Relaxed structures: Fm-3m ZrO2(111) on P63/mmc MoTe2(0001)

1 cell of ZrO2(111) on 1 of MoTe2(0001), with [1-10] along [11-20]; the film is strained by −1.3% and −1.3% in the plane and +1.6% along its normal. The learned potential PET-MAD placed the film on the substrate, for up to three pairs of terminations. DFT then relaxed up to 6 Å on each side of the interface, with the rest of the substrate held and the rest of the film rigid, and the same atoms of each slab alone.

The strained slab of Fm-3m ZrO2(111) alone (14 O and 7 Zr atoms), relaxed in r2SCAN+rVV10:
21
Lattice="3.5458 0 0 -1.7729 3.0708 0 0 0 33.6" pbc="T T F"
O 1.76 3.064 7.088
Zr -0.013 2.04 7.902
O 1.76 1.016 8.658
O -0.014 2.041 10.073
Zr 1.759 1.017 10.834
O 1.759 3.064 11.59
O 1.758 1.018 13.065
Zr 1.758 3.065 13.82
O -0.015 2.042 14.574
O 1.758 3.065 16.045
Zr -0.015 2.042 16.799
O 1.758 1.018 17.553
O -0.014 2.042 19.024
Zr 1.758 1.018 19.779
O 1.758 3.065 20.533
O 1.759 1.016 22.001
Zr 1.754 3.063 22.751
O -0.014 2.04 23.514
O 1.759 3.063 24.929
Zr -0.016 2.034 25.689
O 1.76 1.018 26.51
